Relaxed point defects in Ba3In2P4O16 (P21/c)

Each is one defect in a periodic cell, named by the atoms that it adds and removes. Nearby atoms may have rearranged, and its site needn't be the most stable one. Unless it was free, the lattice is the bulk crystal's, which may come from another functional.

One O vacancy (Ba12In8O63P16), relaxed in HSE06:
99
Lattice="-5.031 0 -8.2811 -5.031 -9.741 -8.2811 -12.9021 0 8.3309" pbc="T T T"
Ba -9.435 -8.003 -12.798
O -13.679 -8.773 -12.482
O -11.711 -7.505 -11.432
P -12.915 -8.404 -11.205
O -9.903 -5.163 -11.096
O -7.484 -4.395 -10.823
O -7.754 -7.66 -10.678
O -12.526 -9.738 -10.519
O -13.833 -7.7 -10.175
O -9.474 -9.289 -10.058
O -18.445 -9.292 -9.979
P -16.963 -8.936 -9.779
P -7.993 -8.934 -9.809
Ba -11.435 -6.447 -8.764
O -16.635 -8.641 -8.309
O -7.723 -8.597 -8.34
O -15.657 -5.841 -8.324
O -6.659 -5.757 -8.328
Ba -7.677 -3.228 -8.003
O -13.632 -7.06 -7.334
O -4.732 -7.092 -7.291
P -14.859 -6.203 -7.064
P -5.924 -6.184 -7.042
O -9.834 -6.997 -6.557
O -18.68 -6.947 -6.496
O -14.502 -4.856 -6.383
O -11.986 -9.475 -6.333
In -17.236 -8.481 -6.252
In -8.319 -8.485 -6.309
O -5.518 -4.894 -6.286
O -5.223 -2.066 -6.327
O -20.919 -9.403 -6.204
O -9.113 -4.598 -6.222
O -6.882 -6.897 -6.055
In -12.728 -3.619 -6.077
O -15.734 -6.927 -6.011
O -6.554 -0.021 -6.05
O -11.52 -5.36 -5.894
O -11.248 -2.109 -5.859
In -3.74 -3.605 -5.821
P -10.031 -5.702 -5.713
P -18.901 -5.692 -5.597
P -6.168 -1.341 -5.344
O -7.377 -2.229 -5.094
Ba -13.382 -8.132 -4.527
O -17.586 -8.781 -4.15
O -9.697 -5.964 -4.233
Ba -7.172 -4.866 -4.195
O -18.542 -6.019 -4.14
O -5.401 -0.952 -4.073
Ba -15.946 -4.874 -4.047
O -13.312 -3.774 -4.02
Ba -9.611 -1.614 -3.71
O -15.604 -7.522 -3.122
P -3.887 -4 -3.042
P -16.815 -8.406 -2.878
P -12.984 -4.058 -2.547
O -11.736 -7.657 -2.373
O -11.493 -4.405 -2.361
O -7.209 -2.841 -2.223
In -19.183 -6.124 -2.104
In -10.28 -6.135 -2.148
O -13.91 -5.165 -2.068
O -16.12 -2.848 -2.074
O -4.236 -2.825 -2.037
In -5.707 -1.276 -2
O -10.993 -0.298 -1.963
In -14.668 -1.264 -1.883
O -2.024 -0.322 -1.928
O -17.725 -7.708 -1.836
O -8.493 -4.883 -1.843
O -17.393 -4.89 -1.729
O -13.175 -2.772 -1.686
P -8.108 -3.534 -1.173
P -17.049 -3.536 -1.036
O -18.285 -2.659 -0.881
O -9.314 -2.653 -0.912
Ba -15.375 -6.442 -0.294
Ba -8.975 -0.006 0.032
O -7.313 -3.912 0.086
O -6.243 -1.177 0.062
Ba -17.904 -0.004 0.085
O -15.265 -1.09 0.163
O -16.341 -3.876 0.277
Ba -11.56 -3.247 0.487
P -5.995 -0.841 1.539
P -14.956 -0.783 1.636
O -4.522 -0.474 1.794
O -13.464 -0.441 1.831
O -9.153 -2.043 1.961
O -12.966 -4.552 2.238
O -10.43 -0.004 2.331
O -15.368 -5.374 2.507
O -15.16 -2.049 2.52
P -10.049 -1.343 3.013
O -11.257 -2.229 3.267
O -9.269 -0.976 4.281
Ba -13.492 -1.635 4.646
O -11.406 -0.008 6.081
